Relaxed structures from a DFT study of a Si dangling bond (backed by three N) near the interface of SiO2 on Si3N4 (model 2)

They can include metastable forms and reference structures, such as a clean host or a free molecule. Learned potentials proposed many of the starting structures, and made any amorphous part.

A periodic cell (H33N162O144Si188, net moment 1 μB), relaxed in HSE06:
527
Lattice="11.3 11.3 0 -11.3 11.3 0 -0.2279 0.9257 25.4412" pbc="T T T"
O -1.444 2.138 0.1
O 3.105 3.391 0.132
O -0.807 9.265 0.114
Si -9.784 11.963 0.146
Si 1.519 11.961 0.144
O -1.439 13.434 0.1
O 3.107 14.689 0.133
O -0.809 20.566 0.116
H -4.999 5.019 0.379
H -4.999 16.312 0.379
H -8.869 9.176 0.684
H 2.434 9.172 0.684
N -4.073 5.171 0.758
O -0.629 6.543 0.827
N -4.072 16.464 0.758
O -0.629 17.84 0.827
N 2.085 5.814 0.868
H -3.69 8.991 0.92
H 7.609 8.982 0.921
Si -2.585 12.582 0.899
Si 8.709 12.589 0.9
N 2.086 17.112 0.867
O -8.39 12.234 0.974
O 2.913 12.231 0.971
H 2.613 6.627 1.162
N -4.33 8.28 1.227
N 6.966 8.272 1.227
N -10.972 11.458 1.245
N 0.332 11.456 1.244
H 2.617 17.925 1.159
Si 0.235 9.706 1.29
N -3.954 13.636 1.347
Si 0.232 21.008 1.292
N 7.34 13.644 1.353
N 1.836 9.099 1.498
Si -8.209 13.773 1.473
Si 3.094 13.769 1.474
N 1.834 20.403 1.498
N -1.721 4.226 1.556
N -1.719 15.522 1.557
Si -3.995 6.618 1.661
Si -3.996 17.911 1.662
Si -3.422 3.95 1.793
Si -3.42 15.245 1.794
H 5.661 11.734 1.906
N 1.571 2.994 2.22
Si 1.719 4.805 2.211
Si -1.119 5.737 2.17
N 1.573 14.291 2.219
Si 1.721 16.102 2.208
Si -1.117 17.033 2.171
Si -5.296 13.073 2.396
Si 6.009 13.08 2.397
N 5.851 6.649 2.529
N -5.448 6.658 2.527
Si -5.432 8.345 2.546
Si 5.866 8.336 2.547
N -2.082 12.135 2.504
N 9.213 12.138 2.505
N -6.816 14.034 2.485
N 4.488 14.026 2.484
N -2.574 6.502 2.748
N -2.574 17.797 2.748
N -0.495 9.768 2.825
Si -0.495 11.488 2.77
Si 10.8 11.491 2.77
N -0.499 21.07 2.826
N -6.987 8.909 2.93
N 4.312 8.901 2.931
N 0.357 5.54 3.041
Si -8.624 9.314 3.008
Si 2.675 9.309 3.009
N 0.361 16.837 3.04
H 5.346 6.007 3.104
H 5.344 17.316 3.1
H -1.166 9.13 3.217
H -1.169 20.431 3.219
H -8.574 11.674 3.261
H 2.709 11.67 3.266
N -3.816 4.254 3.488
N -3.816 15.55 3.488
N 2.749 4.878 3.58
N 2.753 16.175 3.576
N 2.815 10.848 3.83
N -8.487 10.853 3.831
Si 1.101 2.445 3.89
Si 1.105 13.743 3.889
Si -7.517 14.818 3.937
Si 3.79 14.813 3.931
Si -2.841 12.528 4.001
Si 8.454 12.53 4.003
N -4.507 13.035 3.97
N 6.789 13.036 3.969
N 0.266 0.941 4.113
N -4.839 8.924 4.109
N 6.46 8.919 4.108
N 0.27 12.239 4.112
Si -3.139 5.668 4.168
N 1.952 8.283 4.187
Si -3.139 16.964 4.169
N 1.953 19.589 4.187
H 0.996 8.598 4.339
H 0.997 19.902 4.339
Si 1.207 5.071 4.489
Si 1.213 16.369 4.487
Si -6.499 8.799 4.609
Si 4.8 8.794 4.61
N -8.641 13.7 4.597
N 2.663 13.698 4.593
Si -4.594 14.631 4.722
Si 6.709 14.631 4.72
N 0.341 3.629 4.905
N 0.345 14.928 4.906
N -2.126 2.441 5.055
N -2.123 13.74 5.053
N -6.252 15.056 5.064
N 5.049 15.055 5.062
N -1.737 5.456 5.198
N -4.283 6.417 5.231
N -7.056 7.212 5.192
N 4.243 7.208 5.194
N -2.458 11.264 5.185
N 8.84 11.264 5.185
N -1.736 16.754 5.197
N -4.282 17.714 5.232
Si -3.993 8.124 5.34
Si 7.308 8.121 5.34
Si 2.582 7.418 5.501
N -2.31 8.238 5.529
Si -7.966 11.138 5.463
Si 3.335 11.136 5.463
Si 2.583 18.721 5.499
N -2.31 19.537 5.528
Si -1.232 3.834 5.616
Si -1.228 15.133 5.615
N 1.749 5.913 5.805
Si -10.89 11.569 5.776
Si 0.411 11.569 5.776
N 1.753 17.215 5.801
N -7.058 9.781 5.868
N 4.243 9.778 5.867
N -0.108 9.902 5.926
N -0.109 21.203 5.925
Si -1.851 9.844 5.957
Si 9.448 9.844 5.957
Si -5.773 6.705 6.148
Si 5.528 6.703 6.149
N -7.034 12.406 6.215
N 4.267 12.404 6.213
Si -8.467 13.328 6.247
Si 2.836 13.328 6.244
N -9.338 11.803 6.346
N 1.964 11.803 6.345
Si -2.097 12.563 6.294
Si 9.202 12.563 6.294
N -3.951 15.097 6.268
N 7.348 15.097 6.268
Si -1.742 6.779 6.376
Si -1.741 18.078 6.375
N -5.061 8.225 6.711
N 6.24 8.223 6.711
Si -6.439 15.156 6.821
Si 4.862 15.156 6.817
N -0.54 1.157 6.922
N -0.539 12.457 6.921
N 2.054 8.027 7.06
Si 0.508 8.801 7.138
N 2.054 19.328 7.059
Si 0.508 20.101 7.136
N -0.294 7.208 7.153
Si -5.98 9.578 7.231
Si 5.32 9.577 7.231
N -8.113 14.774 7.159
N 3.187 14.774 7.156
N -0.292 18.507 7.151
Si 1.256 6.457 7.324
N -5.84 16.756 7.301
N 5.458 16.757 7.299
Si 1.259 17.757 7.321
N -1.139 3.805 7.421
Si -4.095 5.178 7.351
N -1.138 15.104 7.42
Si -4.093 16.478 7.351
N -2.511 10.041 7.526
N 8.788 10.04 7.526
N -5.169 11.061 7.503
N 6.131 11.06 7.503
N -2.722 6.173 7.65
N -3.101 12.743 7.646
N 8.198 12.743 7.647
N -2.72 17.472 7.649
Si -6.274 12.366 7.726
Si 5.026 12.365 7.726
Si -4.005 14.153 7.738
Si 7.294 14.153 7.738
N -5.674 13.948 7.828
N 5.625 13.948 7.826
Si -0.471 2.369 8.135
Si -3.609 11.169 8.134
Si 7.691 11.168 8.135
Si -0.469 13.669 8.134
H -2.185 9.38 8.218
H -2.185 20.679 8.218
N 1.126 2.646 8.627
Si 2.36 3.796 8.609
Si -2.033 4.835 8.572
N 0.103 9.512 8.607
H -0.132 10.493 8.575
N 1.127 13.946 8.627
Si 2.361 15.096 8.607
Si -2.031 16.134 8.571
N 0.102 20.811 8.606
H -0.132 21.793 8.574
N -3.601 4.148 8.748
N 1.815 5.479 8.666
N -6.676 9.361 8.742
N 4.624 9.359 8.742
N -3.599 15.447 8.747
N 1.817 16.779 8.663
H -7.15 8.473 8.946
H 4.149 8.472 8.946
N -7.037 12.099 9.29
N 4.264 12.098 9.289
H -3.59 11.011 9.56
H 7.71 11.01 9.56
N -0.932 1.907 9.828
N -0.932 13.207 9.828
N -1.215 5.244 10.018
Si -6.801 10.523 9.96
Si 4.5 10.522 9.96
N -1.213 16.544 10.018
Si 2.205 6.404 10.058
N 3.692 7.271 10.055
N -8.086 14.723 10.133
N 3.215 14.722 10.131
Si 2.206 17.704 10.056
N 3.693 18.572 10.054
Si 0.727 2.165 10.238
Si 0.021 8.823 10.156
Si 0.728 13.465 10.238
Si 0.021 20.122 10.156
H 4.569 6.832 10.294
H 4.57 18.133 10.293
N 1.358 7.833 10.413
N 1.359 19.133 10.411
Si -7.732 13.068 10.52
Si 3.568 13.067 10.519
N -1.544 8.115 10.6
H -4.233 8.417 10.594
H 7.067 8.416 10.593
N -1.543 19.415 10.6
N -9.353 12.447 10.799
N 1.948 12.447 10.798
N -8.22 10.07 10.931
N 3.08 10.07 10.931
Si -1.664 6.509 11.065
Si 2.891 8.4 11.106
N 0.228 10.177 11.15
Si -1.663 17.809 11.065
Si 2.891 19.7 11.105
N 0.228 21.476 11.149
N 0.716 3.523 11.249
N -5.542 10.715 11.155
N 5.759 10.714 11.155
N -3.444 12.868 11.239
N 7.856 12.868 11.239
N 0.716 14.823 11.249
Si -3.029 8.66 11.384
N -2.696 10.333 11.44
N 8.604 10.332 11.439
Si -1.788 13.285 11.374
Si 9.511 13.285 11.375
H -4.05 13.667 11.384
H 7.25 13.666 11.385
Si -3.029 19.96 11.383
Si 2.296 3.978 11.514
Si -0.596 4.506 11.508
Si -9.586 10.958 11.549
Si 1.714 10.958 11.549
Si 2.297 15.278 11.512
Si -0.595 15.806 11.508
N 2.255 5.624 11.586
O -3.241 6.319 11.609
N 2.256 16.924 11.584
O -3.24 17.618 11.608
Si -4.011 11.351 11.74
Si 7.289 11.35 11.739
Si -1.154 10.632 12.015
Si -1.154 21.932 12.014
N -6.886 12.91 12.103
N 4.415 12.91 12.103
N -1.772 3.499 12.189
N -1.771 14.799 12.188
N -0.578 6.036 12.341
N -0.577 17.336 12.341
O 4.647 5.374 12.414
N -0.85 12.279 12.415
N 10.45 12.278 12.415
O 4.647 16.674 12.414
Si -6.195 11.371 12.593
Si 5.105 11.37 12.592
N 3.245 7.872 12.69
N 3.245 19.172 12.689
Si 3.268 6.192 12.835
Si 3.268 17.492 12.834
O -4.25 15.243 12.939
O 7.05 15.243 12.939
O 2.686 3.393 12.957
O 2.687 14.693 12.956
N -3.125 8.252 13.1
N -3.125 19.551 13.099
Si -3.486 6.58 13.259
N -9.739 11.211 13.293
N 1.561 11.212 13.292
Si -3.485 17.879 13.258
H -7.702 8.52 13.374
H 3.599 8.52 13.375
N -4.664 11.4 13.384
N 6.636 11.399 13.384
Si -5.558 16.061 13.425
Si 5.742 16.061 13.426
Si -2.717 3.9 13.538
O -7.228 10.517 13.475
O 4.072 10.517 13.475
Si -7.371 13.844 13.493
Si 3.93 13.844 13.493
Si -2.717 15.2 13.538
N -0.993 10.144 13.654
N -0.993 21.444 13.654
Si -0.048 11.572 13.811
Si -0.048 22.872 13.811
O -4.92 6.186 13.941
O -4.92 17.486 13.94
N -2.42 5.5 14.116
Si -0.887 6.284 14.055
N -2.42 16.8 14.116
Si -0.887 17.584 14.055
O -6.344 14.881 14.229
O 4.956 14.881 14.229
Si -2.116 9.051 14.266
Si -8.396 11.283 14.308
Si 2.904 11.283 14.308
Si -2.116 20.351 14.266
O 2.894 5.771 14.355
O 2.893 17.07 14.354
O -7.843 12.786 14.61
O 3.457 12.787 14.61
O -1.207 7.756 14.722
O -2.534 14.113 14.732
O 8.765 14.113 14.732
O -1.207 19.055 14.721
O 0.327 5.704 14.943
O 0.327 17.003 14.942
Si -4.367 11.005 15.036
Si 6.933 11.004 15.035
O -3.125 9.93 15.236
O 8.175 9.929 15.235
O 0.065 0.89 15.27
O 0.065 12.191 15.27
Si 1.823 5.568 15.546
Si 1.823 16.868 15.546
O -5.683 10.324 15.711
O 5.617 10.323 15.711
O -8.409 10.546 15.737
O 2.892 10.546 15.736
O -4.142 12.395 15.876
O 7.157 12.394 15.876
O 1.883 4.075 16.171
Si -3.016 13.519 16.17
Si 8.283 13.518 16.17
O 1.883 15.376 16.171
Si -7.042 10.152 16.552
Si 4.258 10.152 16.552
O 2.186 6.668 16.675
O 2.185 17.969 16.674
Si -0.33 0.876 16.843
Si -0.329 12.176 16.843
O -7.252 8.606 16.934
O 4.048 8.606 16.934
O -1.867 12.655 16.935
O 9.432 12.655 16.934
O -3.478 14.816 17.057
O 7.822 14.815 17.057
O -8.253 13.349 17.349
O 3.047 13.35 17.349
Si 1.79 3.047 17.411
O -2.295 5.968 17.419
Si 1.79 14.347 17.411
O -2.296 17.268 17.419
O 0.486 2.104 17.473
O -0.638 8.089 17.542
O 0.048 10.714 17.479
O 0.487 13.404 17.473
O -0.638 19.389 17.543
O 0.048 22.014 17.479
Si 2.959 7.674 17.68
Si 2.958 18.974 17.68
O -6.968 11.082 17.866
O 4.332 11.082 17.865
Si -3.406 4.88 17.95
Si -3.406 16.18 17.951
O -4.896 5.552 18.07
O -4.896 16.852 18.072
Si 0.241 9.273 18.244
Si 0.241 20.573 18.245
Si -1.205 6.775 18.321
O 1.792 8.681 18.312
Si -1.205 18.075 18.322
O 1.791 19.981 18.312
Si -7.535 12.451 18.472
Si 3.766 12.451 18.471
O 3.941 18.072 18.65
O 3.942 6.772 18.651
O 1.778 3.878 18.787
O 0.079 5.88 18.772
O 1.778 15.18 18.787
O 0.078 17.18 18.773
O -6.334 13.358 19.054
O 4.967 13.358 19.053
Si -6.048 17.241 19.177
Si 5.252 17.241 19.176
O -2.821 4.55 19.417
O -2.821 15.85 19.418
Si 0.827 4.785 19.715
O -1.909 7.311 19.685
O -0.442 9.476 19.725
O -8.575 12.117 19.686
O 2.726 12.117 19.685
Si 0.826 16.085 19.715
O -1.911 18.612 19.686
O -0.443 20.777 19.725
O -6.611 15.863 19.82
O 4.69 15.863 19.819
O -2.529 13.412 20.117
O 8.772 13.412 20.118
O -0.381 3.868 20.334
Si -6.348 14.364 20.32
Si 4.952 14.364 20.319
O -0.381 15.166 20.333
Si -1.984 3.639 20.444
O -5.297 6.734 20.384
Si -1.984 14.939 20.443
O -5.297 18.033 20.385
Si -1.427 8.529 20.633
Si -1.428 19.829 20.633
O 1.875 5.438 20.766
O -4.864 11.761 20.792
O 6.437 11.761 20.793
O 1.874 16.738 20.767
Si -3.823 12.99 21.002
Si 7.477 12.99 21.002
O -4.876 14.25 21
O 6.425 14.25 20.999
O -2.768 9.193 21.262
Si -8.355 12.446 21.261
Si 2.946 12.446 21.259
O -7.562 13.885 21.315
O 3.739 13.886 21.313
O -2.768 20.493 21.263
O -0.516 7.971 21.849
O -0.517 19.271 21.849
O -2.413 4.012 21.947
O -7.32 11.347 21.874
O 3.98 11.348 21.873
O -2.412 15.312 21.947
Si -5.395 6.507 21.994
Si -5.394 17.807 21.996
Si 2.656 6.037 22.076
Si -5.733 11.327 22.13
Si 5.568 11.327 22.13
O -9.771 12.402 22.052
O 1.529 12.402 22.05
Si 2.656 17.338 22.076
O 4.28 6.255 22.21
O 2.102 7.549 22.175
O 4.28 17.557 22.209
O 2.101 18.85 22.175
O -5.194 9.862 22.408
O 6.106 9.862 22.409
O -3.139 12.622 22.431
O 8.161 12.624 22.432
Si -3.776 9.111 22.547
Si 7.523 9.112 22.549
O 1.119 9.924 22.574
O -4.672 16.506 22.597
O 6.626 16.505 22.594
O 1.116 21.224 22.577
O -4.425 7.625 22.711
Si 0.815 8.354 22.678
O -4.426 18.926 22.713
Si 0.813 19.654 22.679
Si -10.507 11.401 23.12
Si 0.794 11.4 23.118
Si -3.39 4.434 23.168
Si -3.388 15.732 23.169
O 2.138 5.056 23.251
O 2.139 16.357 23.253
O -0.816 11.541 23.371
O 10.483 11.543 23.373
O -5.425 12.244 23.454
O 5.874 12.245 23.453
O -2.912 9.818 23.754
O 8.386 9.82 23.756
Si -3.964 12.876 23.804
Si 7.336 12.878 23.804
O -4.058 14.471 23.947
O 7.24 14.473 23.947
O -2.416 5.187 24.213
O 0.579 7.978 24.215
O -2.413 16.484 24.215
O 0.577 19.276 24.216
Si -1.943 10.96 24.44
Si 9.355 10.963 24.442
O 1.04 2.839 24.565
Si 1.559 4.385 24.593
O -9.797 11.624 24.571
O 1.505 11.621 24.569
O 1.044 14.137 24.564
Si 1.562 15.684 24.594
N 0.145 5.263 25.08
N -3.051 12.202 25.117
N 8.247 12.205 25.119
N 0.147 16.56 25.082
Si -1.444 4.667 25.427
Si 0.421 6.943 25.414
Si -1.442 15.963 25.428
Si 0.422 18.241 25.414
